Relaxed crystal structures

Mg3Si4O10(O2) (Cc), relaxed in r2SCAN+rVV10:
{"group": "Cc", "cell": {"a": 5.391, "b": 9.093, "c": 18.757, "beta": 96.66}, "sites": [["Mg", "4a", 0, 0.0072, 0], ["Mg", "4a", 0.0324, 0.3366, 0.4999], ["Mg", "4a", 0.0645, 0.3197, 0.9993], ["Si", "4a", 0.2662, 0.4951, 0.6488], ["Si", "4a", 0.2667, 0.1689, 0.1485], ["Si", "4a", 0.2973, 0.3421, 0.3508], ["Si", "4a", 0.2989, 0.3219, 0.8509], ["O", "4a", 0.029, 0.2681, 0.3228], ["O", "4a", 0.0308, 0.2465, 0.8239], ["O", "4a", 0.2314, 0.4937, 0.5611], ["O", "4a", 0.2348, 0.1715, 0.061], ["O", "4a", 0.2647, 0.3371, 0.1776], ["O", "4a", 0.2527, 0.1322, 0.5338], ["O", "4a", 0.3124, 0.0405, 0.4657], ["O", "4a", 0.2999, 0.4896, 0.8219], ["O", "4a", 0.3286, 0.3446, 0.4383], ["O", "4a", 0.3342, 0.3207, 0.9386], ["O", "4a", 0.5341, 0.4194, 0.6762], ["O", "4a", 0.5352, 0.0952, 0.1762]]}

Ho4Zr3O12 (P-1), relaxed in r2SCAN+rVV10:
{"group": "P-1", "cell": {"a": 6.278, "b": 6.329, "c": 6.485, "alpha": 99.85, "beta": 98.65, "gamma": 99.59}, "sites": [["Ho", "2i", 0.3036, 0.1349, 0.6107], ["Ho", "2i", 0.3875, 0.6989, 0.8651], ["Zr", "1a", 0, 0, 0], ["Zr", "2i", 0.151, 0.604, 0.3278], ["O", "2i", 0.0269, 0.6774, 0.8885], ["O", "2i", 0.0781, 0.9164, 0.3078], ["O", "2i", 0.1724, 0.4303, 0.5742], ["O", "2i", 0.3152, 0.0664, 0.9404], ["O", "2i", 0.4133, 0.8124, 0.5655], ["O", "2i", 0.4156, 0.582, 0.1791]]}

Lu4Hf3O12 (P-1), relaxed in r2SCAN+rVV10:
{"group": "P-1", "cell": {"a": 6.251, "b": 6.32, "c": 12.529, "alpha": 99.35, "beta": 99.26, "gamma": 99.42}, "sites": [["Lu", "2i", 0.1115, 0.1347, 0.4027], ["Lu", "2i", 0.1885, 0.3896, 0.682], ["Lu", "2i", 0.2013, 0.3892, 0.1815], ["Lu", "2i", 0.3581, 0.6906, 0.9466], ["Hf", "2i", 0.109, 0.1426, 0.9055], ["Hf", "2i", 0.3541, 0.6757, 0.4466], ["Hf", "2i", 0.4933, 0.9944, 0.7481], ["O", "2i", 0.0694, 0.4162, 0.8418], ["O", "2i", 0.0695, 0.8315, 0.9627], ["O", "2i", 0.0882, 0.8197, 0.4627], ["O", "2i", 0.0896, 0.4311, 0.3424], ["O", "2i", 0.1781, 0.0564, 0.7157], ["O", "2i", 0.1825, 0.039, 0.2041], ["O", "2i", 0.3144, 0.4083, 0.0306], ["O", "2i", 0.3269, 0.425, 0.5356], ["O", "2i", 0.4223, 0.6936, 0.2901], ["O", "2i", 0.4247, 0.6805, 0.778], ["O", "2i", 0.429, 0.0803, 0.9069], ["O", "2i", 0.4657, 0.1055, 0.4116]]}

Ge3Sb4O12 (I-43d), relaxed in r2SCAN+rVV10:
{"group": "I-43d", "cell": {"a": 10.444}, "sites": [["Ge", "12a", 0.375, 0, 0.25], ["Sb", "16c", 0.0947, 0.0947, 0.0947], ["O", "48e", 0.0332, 0.1212, 0.6794]]}

Bi4Ge3O12 (I-43d), relaxed in r2SCAN+rVV10:
{"group": "I-43d", "cell": {"a": 10.467}, "sites": [["Bi", "16c", 0.0844, 0.0844, 0.0844], ["Ge", "12a", 0.375, 0, 0.25], ["O", "48e", 0.0383, 0.1245, 0.6793]]}
